Relaxed structures: amorphous Si58N33O9 at 2.595 g/cm³

A learned potential made each cell by melting and quenching, and DFT then relaxed it at 0 K.

A cell of the glass, at a fixed density (N32O9Si57), relaxed in r2SCAN+rVV10:
98
Lattice="11.1958 0 0 0 11.1958 0 0 0 11.1958" pbc="T T T"
Si 8.808 3.426 0.122
N 3.636 0.908 0.352
Si 6.718 10.523 0.397
Si 0.951 9.071 0.474
N 7.491 4.454 0.666
Si 8.783 0.487 0.867
N 9.463 2.142 1.113
Si 10.954 5.271 1.08
N 2.937 3.374 1.282
Si 4.673 3.648 1.255
Si 1.646 6.741 1.282
Si 9.331 6.812 1.798
N 5.629 10.727 1.783
Si 4.466 0.849 1.876
N 9.724 10.654 1.94
N 5.446 2.302 2.062
N 0.295 3.956 2.113
N 5.233 5.064 2.114
Si 0.306 10.749 2.061
Si 6.99 4.99 2.206
Si 10.643 2.446 2.39
N 0.716 1.24 2.501
Si 1.989 4.16 2.507
N 7.694 6.559 2.478
N 2.547 5.869 2.583
Si 4.223 6.056 3.129
N 5.078 7.639 3.248
N 3.417 0.812 3.275
Si 6.524 10.585 3.306
O 2.744 9.079 3.407
N 7.577 9.222 3.423
Si 9.3 9.694 3.389
Si 6.485 2.352 3.468
N 7.438 3.844 3.49
Si 10.587 7.725 3.545
N 7.466 0.852 3.568
Si 6.842 7.609 3.579
Si 1.119 9.27 3.716
Si 1.921 1.573 3.751
N 9.796 2.47 3.904
N 2.265 3.312 3.995
Si 4.219 8.902 4.087
Si 9.003 3.957 4.442
N 5.193 10.323 4.397
Si 8.908 1.11 4.581
N 9.813 10.842 4.638
Si 4.383 0.651 4.748
N 4.183 5.426 4.782
N 5.46 2.042 4.863
Si 10.148 6.02 5.086
N 6.833 6.87 5.188
N 1.374 0.859 5.286
Si 2.752 4.393 5.352
Si 0.239 10.656 5.418
O 3.816 8.342 5.551
Si 5.579 5.756 5.735
N 8.451 1.627 6.172
Si 8.262 6.81 6.337
Si 2.742 0.986 6.414
N 6.303 4.352 6.418
Si 0.748 5.129 6.351
Si 5.667 2.694 6.481
Si 9.245 3.165 6.747
Si 3.882 8.089 7.101
Si 3.51 3.066 7.225
O 4.996 6.703 7.199
Si 7.307 1.089 7.407
Si 7.627 4.812 7.51
Si 10.623 10.318 7.611
O 6.767 10.668 7.561
O 2.413 7.838 7.653
Si 9.205 8.455 7.922
O 4.588 9.314 7.877
Si 1.384 6.545 8.073
Si 2.501 0.147 8.551
Si 6.011 9.666 8.631
Si 10.572 2.631 8.703
Si 5.746 6.61 8.81
O 6.463 8.078 8.921
N 6.73 5.224 9.032
Si 10.477 6.848 9.181
Si 8.604 1.485 9.276
Si 0.829 10.073 9.498
Si 3.603 3.626 9.601
O 4.37 6.662 9.617
Si 2.916 5.814 9.697
Si 0.846 1.234 9.85
Si 10.447 4.602 10.049
Si 4.096 0.115 10.132
Si 8.591 9.609 10.14
N 5.631 10.579 10.111
N 7.72 2.712 10.151
N 8.982 0.131 10.335
Si 6.646 4.051 10.362
N 5.029 3.713 10.727
Si 2.518 2.285 11.137
O 2.508 6.326 11.169
Si 10.053 8.124 11.161

A cell of the glass, at a fixed density (N34O9Si59), relaxed in r2SCAN+rVV10:
102
Lattice="11.3372 0 0 0 11.3372 0 0 0 11.3372" pbc="T T T"
Si 9.369 7.621 0.172
N 2.735 6.36 0.338
Si 10.636 5.597 0.489
Si 6.479 9.056 0.46
O 8.088 0.871 0.616
N 4.866 8.269 0.766
Si 5.422 2.506 1.092
O 10.099 4.142 1.052
N 3.825 10.734 1.449
Si 11.268 0.135 1.712
O 11.136 1.775 1.798
N 0.29 6.229 1.827
Si 1.988 6.727 1.829
Si 6.551 5.605 1.883
N 7.205 9.801 1.86
O 9.772 10.808 1.89
Si 8.2 11.218 1.888
Si 3.936 9.061 1.992
N 2.295 8.428 2.189
Si 4.541 0.695 2.257
Si 10.434 3.147 2.289
Si 9.781 7.781 2.508
O 9.072 2.848 3.081
Si 5.645 3.785 3.067
Si 7.751 8.66 3.091
N 0.81 10.953 3.123
N 2.245 5.606 3.153
N 6.761 7.123 3.157
O 7.856 0.591 3.325
O 0.042 3.927 3.365
Si 0.557 5.467 3.444
Si 8.263 5.901 3.425
Si 1.283 9.289 3.376
N 11.092 8.417 3.55
N 4.757 9.021 3.553
N 4.175 0.565 3.889
N 4.127 3.521 3.916
Si 8.022 2.064 4.007
O 6.603 2.809 3.974
Si 3.338 5.005 4.312
Si 5.463 7.551 4.31
Si 0.216 0.387 4.643
Si 4.001 10.239 4.606
N 4.295 6.392 4.77
N 2.37 9.545 4.785
Si 3.951 2.037 4.897
N 0.11 6.16 4.988
Si 10.825 7.773 5.143
Si 7.859 8.731 5.435
O 8.44 2.095 5.565
Si 1.797 1.749 5.743
N 9.186 7.591 5.665
Si 8.792 5.836 5.838
N 6.402 7.762 5.76
N 2.712 4.836 5.948
N 0.238 8.828 6.237
Si 3.599 6.268 6.373
Si 1.943 8.968 6.364
Si 10.977 5.187 6.456
Si 5.248 10.725 6.476
Si 10.87 10.42 6.559
Si 1.501 3.816 6.736
Si 5.259 1.734 6.834
Si 7.687 10.594 6.776
Si 7.624 1.663 6.964
N 2.554 7.491 6.974
N 7.724 5.64 7.186
Si 6.411 6.8 7.197
N 4.903 6.012 7.447
Si 1.414 0.203 7.465
N 2.35 10.078 7.65
N 4.95 9.514 7.691
Si 10.004 1.429 8.417
Si 6.546 9.45 8.395
Si 9.566 10.436 8.463
N 6.856 7.767 8.572
Si 2.135 7.331 8.667
Si 4.43 2.848 8.759
Si 8.382 5.218 8.813
Si 3.648 9.689 8.757
Si 2.084 2.942 8.936
Si 4.407 5.291 8.936
Si 10.886 6.034 8.884
N 0.433 7.61 9.024
Si 8.195 2.735 9.088
N 2.675 5.723 9.074
Si 0.683 1.159 9.434
N 3.206 8.274 9.649
Si 10.894 8.884 9.909
Si 6.897 6.741 9.984
N 4.206 10.794 9.958
N 5.204 6.241 10.197
Si 5.965 10.757 10.233
N 0.248 5.324 10.392
Si 1.982 5.204 10.579
N 2.393 3.566 10.678
Si 6.971 1.506 10.881
Si 4.018 7.314 10.905
Si 3.643 2.38 10.966
Si 0.894 10.731 11.001
N 7.579 7.766 11.249
Si 3.156 11.323 11.229

A cell of the glass, at a fixed density (N32O9Si57), relaxed in r2SCAN+rVV10:
98
Lattice="11.1958 0 0 0 11.1958 0 0 0 11.1958" pbc="T T T"
Si 6.583 3.275 0.133
Si 10.042 5.272 0.105
Si 10.696 7.841 0.084
Si 0.262 10.205 0.063
N 0.249 2.152 0.346
Si 6.926 7.807 0.332
O 6.025 11.034 0.538
Si 0.697 3.846 0.657
Si 3.099 4.123 0.749
Si 7.206 0.994 0.784
Si 4.561 0.306 1.087
Si 3.261 6.412 1.191
O 10.983 10.866 1.502
Si 5.541 6.579 1.713
O 5.054 1.671 1.824
Si 0.107 1.236 1.859
Si 8.886 8.041 1.909
Si 6.575 4.473 2.084
Si 8.874 5.018 2.141
O 3.729 10.636 2.175
O 7.563 0.979 2.375
N 3.405 3.476 2.389
N 0.663 3.875 2.405
N 1.624 1.304 2.709
N 10.009 1.919 2.772
N 8.897 6.575 2.917
Si 1.955 2.974 3.087
Si 4.664 2.53 3.18
Si 10.35 3.591 3.185
Si 2.832 0.218 3.339
Si 3.163 6.382 3.529
Si 8.667 1.173 3.559
N 5.938 3.686 3.564
Si 5.652 7.774 3.731
Si 8.316 9.24 3.899
N 3.944 1.299 4.227
N 3.94 7.811 4.168
N 6.564 9.218 4.167
N 2.097 10.134 4.241
N 8.97 10.8 4.197
N 6.512 6.53 4.539
Si 8.26 6.54 4.56
N 1.958 3.271 4.755
N 10.57 3.656 4.907
Si 6.359 4.82 4.873
N 8.262 2.097 5.017
N 8.926 8.057 5.104
Si 3.194 9.062 5.113
N 8.11 4.902 5.248
N 0.024 0.953 5.322
Si 2.591 4.807 5.291
Si 1.118 10.792 5.531
Si 0.582 2.587 5.554
Si 9.055 3.53 5.646
Si 9.894 11.088 5.641
N 4.402 10.044 5.715
Si 6.077 9.994 5.677
N 6.066 0.5 5.831
Si 4.185 0.599 5.924
N 10.983 9.73 5.906
Si 7.421 1.292 6.338
Si 10.166 8.235 6.303
Si 4.656 4.657 6.406
N 2.333 0.284 6.47
N 10.865 6.665 6.531
Si 1.385 6.301 6.719
N 8.693 0.133 6.88
Si 2.635 8.132 7.141
N 6.862 9.273 7.088
N 1.056 2.758 7.208
N 9.427 3.183 7.304
N 4.002 1.683 7.38
Si 4.441 6.694 7.394
Si 2.257 1.508 7.634
N 6.816 2.425 7.585
Si 8.295 9.919 7.799
Si 5.106 2.889 7.88
N 9.505 8.692 7.86
Si 6.249 7.911 7.975
Si 10.956 3.407 8.172
Si 10.97 5.848 8.207
Si 8.185 2.967 8.471
N 1.653 1.086 9.216
Si 9.679 7.557 9.189
Si 2.944 9.006 9.35
O 8.727 1.72 9.406
O 8.052 10.333 9.386
Si 7.545 6.708 9.549
Si 4.1 6.152 9.663
Si 0.172 1.702 9.893
Si 5.157 8.3 9.979
Si 4.637 3.846 10.114
Si 8.115 4.544 10.109
O 10.437 0.136 10.189
Si 8.707 0.347 10.244
Si 2.294 11.035 10.233
Si 1.977 7.27 10.606
O 3.556 0.529 11.038

A cell of the glass, at a fixed density (N34O9Si59), relaxed in r2SCAN+rVV10:
102
Lattice="11.3372 0 0 0 11.3372 0 0 0 11.3372" pbc="T T T"
Si 3.939 5.486 0.03
N 7.048 0.782 0.063
N 8.212 3.377 0.311
Si 0.846 3.097 0.51
Si 10.257 7.997 0.631
O 0.551 11.088 0.668
Si 4.642 2.487 0.864
Si 8.044 7.131 0.903
Si 5.545 0.251 0.99
Si 4.448 7.601 1.206
Si 7.224 4.574 1.273
O 8.662 10.493 1.377
Si 0.682 7.028 1.617
Si 9.652 5.551 1.722
Si 1.278 4.851 1.954
Si 3.664 4.369 2.075
Si 9.635 9.479 2.25
Si 0.774 11.219 2.311
Si 0.176 2.081 2.582
Si 2.518 8.138 2.568
O 10.975 10.187 2.862
Si 5.91 6.962 2.959
Si 2.82 10.351 3.264
Si 5.125 11.037 3.281
Si 9.328 2.385 3.4
Si 6.927 3.198 3.529
O 8.819 9.133 3.573
Si 9.137 4.668 3.907
Si 3.912 6.099 3.939
Si 1.153 3.706 4.041
N 2.535 7.171 4.1
Si 3.483 3.468 4.225
Si 5.937 8.95 4.393
Si 5.042 1.759 4.503
N 7.511 4.435 4.657
Si 8.117 9.53 4.973
N 3.958 4.886 5.145
Si 9.254 0.966 5.264
Si 10.705 5.826 5.293
Si 1.194 7.333 5.286
O 10.502 11.198 5.278
N 7.879 11.216 5.414
N 0.54 4.485 5.477
Si 2.425 9.938 5.597
N 0.889 9.053 5.682
N 9.288 8.852 6.144
Si 10.772 9.857 6.218
N 2.504 0.183 6.396
Si 7.329 4.77 6.356
Si 4.192 0.833 6.599
N 3.465 8.875 6.553
Si 5.156 9.271 6.594
N 1.791 6.513 6.744
N 7.366 6.473 6.743
Si 4.265 4.86 6.807
Si 7.072 0.124 6.946
N 10.102 6.279 6.921
N 5.412 10.951 6.894
N 5.821 4.134 7.045
Si 1.333 4.814 7.006
Si 8.849 7.441 7.079
Si 8.778 2.295 7.195
N 8.683 3.999 7.181
N 7.127 1.759 7.419
Si 3.068 7.436 7.446
N 2.824 4.074 7.462
N 4.482 6.43 7.473
N 11.141 10.714 7.739
Si 1.411 0.194 7.81
Si 6.101 6.854 7.922
N 6.079 8.595 7.921
N 4.327 1.905 7.975
Si 9.879 4.962 8.022
Si 5.893 2.747 8.088
N 0.081 4.197 8.101
N 8.106 10.688 8.146
N 9.837 1.738 8.467
N 1.359 1.795 8.469
Si 2.89 2.715 8.547
Si 9.71 11.309 8.638
N 8.591 7.923 8.751
Si 7.431 9.235 8.85
O 2.39 10.691 8.777
Si 11.259 2.674 8.937
O 2.653 7.908 8.937
N 6.606 6.182 9.441
N 9.342 5.293 9.649
Si 2.542 9.359 9.643
N 6.28 3.297 9.672
Si 8.249 6.644 9.921
O 3.989 9.606 10.317
N 9.712 10.796 10.288
Si 5.965 4.914 10.427
O 1.1 9.288 10.377
N 6.985 9.574 10.501
N 10.948 3.143 10.605
Si 2.944 3.324 10.797
Si 9.617 4.206 11.04
Si 6.841 2.46 11.111
Si 11.114 9.974 11.056
Si 8.149 10.78 11.185
Si 5.326 9.493 11.263

A cell of the glass, at a fixed density (N32O9Si57), relaxed in r2SCAN+rVV10:
98
Lattice="11.1958 0 0 0 11.1958 0 0 0 11.1958" pbc="T T T"
Si 7.869 6.001 0.052
Si 7.118 2.02 0.206
Si 6.444 10.232 0.272
O 2.771 5.655 0.402
N 10.321 0.459 0.51
Si 5.183 3.24 0.518
N 7.489 0.378 0.706
Si 1.882 8.7 0.891
Si 2.809 1.653 0.979
Si 11.063 5.205 0.989
Si 0.972 3.128 1.13
O 5.091 4.742 1.213
Si 9.573 8.794 1.244
Si 8.844 2.967 1.348
O 4.163 2.426 1.482
Si 8.978 0.28 1.591
Si 3.768 5.55 1.721
Si 0.15 7.373 1.698
Si 8.99 5.09 2.141
O 4.239 7.021 2.168
Si 3.709 8.579 2.204
Si 5.534 9.917 2.38
N 9.105 10.002 2.48
N 8.984 1.688 2.568
Si 2.376 0.473 2.943
O 2.981 4.959 3.037
Si 0.725 2.102 3.177
Si 4.706 0.419 3.772
Si 2.139 9.43 3.782
Si 0.313 7.958 3.916
O 6.739 7.079 3.995
Si 6.312 8.672 4.2
Si 9.109 9.968 4.204
Si 8.703 1.736 4.29
Si 8.943 4.156 4.493
Si 3.369 4.89 4.636
O 4.973 5.185 4.712
N 10.083 8.633 4.685
N 9.691 0.321 4.844
N 7.575 9.577 4.984
O 7.563 4.807 5.147
Si 6.39 5.908 5.08
Si 6.462 1.292 5.245
Si 1.336 2.736 5.326
N 3.025 3.332 5.335
N 4.954 8.625 5.305
Si 3.894 10.014 5.26
Si 0.744 6.309 5.513
N 2.481 5.986 5.686
Si 10.8 4.334 5.963
N 1.256 1.158 6.052
Si 10.78 0.466 6.245
N 5.632 2.382 6.403
Si 10.278 8.655 6.39
O 6.269 6.664 6.531
N 7.084 0.357 6.663
Si 4.07 3.09 6.711
Si 7.459 9.856 6.74
N 0.044 10.045 6.716
N 0.036 7.264 6.797
Si 5.298 7.943 6.85
N 3.629 10.687 6.843
Si 2.395 0.707 7.268
Si 3.081 5.935 7.313
N 10.001 1.318 7.396
N 8.82 8.891 7.388
N 4.187 4.628 7.518
Si 6.429 1.523 7.743
N 3.913 7.434 7.7
N 6.041 9.283 7.665
N 3.208 2.116 7.866
Si 9.67 4.433 8.235
Si 4.787 10.403 8.182
Si 0.56 10.003 8.332
Si 0.615 7.132 8.41
N 1.876 5.913 8.642
N 1.48 8.577 8.643
N 1.6 0.091 8.676
Si 9.927 2.235 8.745
N 5.296 0.735 8.794
Si 3.106 8.237 9.033
Si 4.857 4.796 9.128
Si 9.294 8.642 9.109
Si 7.25 4.962 9.216
Si 7.69 2.644 9.289
Si 4.059 1.848 9.362
N 10.387 7.248 9.38
N 10.407 9.959 9.407
N 3.81 9.731 9.469
Si 3.091 6.152 10.039
Si 2.533 10.791 10.039
N 4.561 3.331 10.064
Si 9.938 5.762 10.159
N 3.216 1.027 10.62
Si 7.822 8.337 10.963
Si 10.84 10.184 11.05
Si 10.504 2.081 11.057
N 1.426 10.051 11.158

A cell of the glass, at a fixed density (N34O9Si59), relaxed in r2SCAN+rVV10:
102
Lattice="11.3372 0 0 0 11.3372 0 0 0 11.3372" pbc="T T T"
O 9.559 2.467 0.436
Si 5.453 7.641 0.439
Si 9.738 10.386 0.629
O 10.864 0.214 0.718
Si 5.836 2.441 0.747
Si 7.753 5.072 1.022
Si 0.114 6.469 1.1
Si 8.238 2.833 1.364
Si 1.763 8.98 1.419
Si 3.693 4.8 1.626
Si 2.641 11.334 1.836
Si 5.758 5.81 1.962
O 9.195 9.982 2.08
Si 5.004 10.885 2.203
Si 9.499 6.026 2.336
Si 1.96 6.1 2.489
Si 5.508 8.626 2.508
Si 4.742 3.077 2.928
Si 3.227 8.04 2.924
N 8.672 2.568 3.056
Si 0.421 3.85 3.099
N 2.293 0.573 3.566
Si 9.577 10.36 3.623
Si 9.113 4.124 3.741
N 5.265 0.343 3.786
N 10.631 0.4 3.807
Si 2.586 4.306 3.907
Si 6.066 4.743 4.099
Si 3.839 1.29 4.155
Si 9.161 1.326 4.185
N 8.16 11.254 4.162
Si 9.575 7.356 4.263
N 10.258 8.962 4.342
N 10.655 3.764 4.537
Si 0.842 0.458 4.608
N 7.744 4.601 4.698
Si 6.554 8.222 4.655
Si 6.581 11.318 4.873
Si 2.539 8.171 5.048
N 8.001 7.337 5.066
Si 0.33 8.906 5.379
N 6.278 9.747 5.471
N 5.268 7.51 5.586
N 0.925 1.84 5.677
Si 2.464 5.888 5.786
N 0.837 10.492 5.79
N 3.788 1.696 5.853
N 9.334 1.792 5.857
Si 10.804 2.716 5.947
Si 7.966 5.813 5.953
Si 5.261 5.878 6.039
N 6.586 1.277 6.106
Si 10.825 6.368 6.136
N 3.335 9.425 6.077
Si 4.989 9.021 6.423
N 0.945 5.416 6.516
Si 2.28 1.839 6.742
N 3.796 5.49 6.842
N 9.433 5.576 6.803
N 11.335 7.912 6.772
Si 5.139 1.709 6.965
Si 8.031 1.661 7.025
N 6.646 5.59 7.039
Si 2.09 10.295 7.002
N 10.856 3.375 7.554
N 2.352 3.289 7.664
N 5.249 3.302 7.743
N 8.067 3.257 7.728
N 2.309 0.472 7.758
Si 0.943 4.257 7.862
Si 3.795 4.186 7.977
Si 9.452 4.264 7.969
Si 6.684 4.201 8.112
Si 0.997 7.76 8.231
N 4.916 0.698 8.347
N 1.862 9.219 8.345
N 7.871 0.521 8.403
Si 5.514 9.023 8.667
O 9.944 10.01 8.835
Si 6.287 11.254 9.118
Si 3.354 0.392 9.226
N 11.012 7.427 9.341
Si 9.182 0.029 9.375
N 0.921 5.02 9.425
Si 3.272 9.407 9.438
N 9.414 5.025 9.543
O 10.301 1.183 9.631
N 3.67 4.835 9.579
Si 2.371 6.099 9.582
Si 9.915 8.655 9.75
Si 6.881 7.511 9.868
O 8.382 8.184 9.853
Si 7.681 5.276 10.026
Si 10.886 5.847 10.077
O 8.627 10.959 10.897
Si 3.88 3.649 10.966
Si 2.553 1.603 11.119
O 0.938 2.191 11.098
Si 3.111 7.857 11.147
Si 10.785 1.584 11.15
Si 5.335 0.335 11.307
O 10.343 9.057 11.28
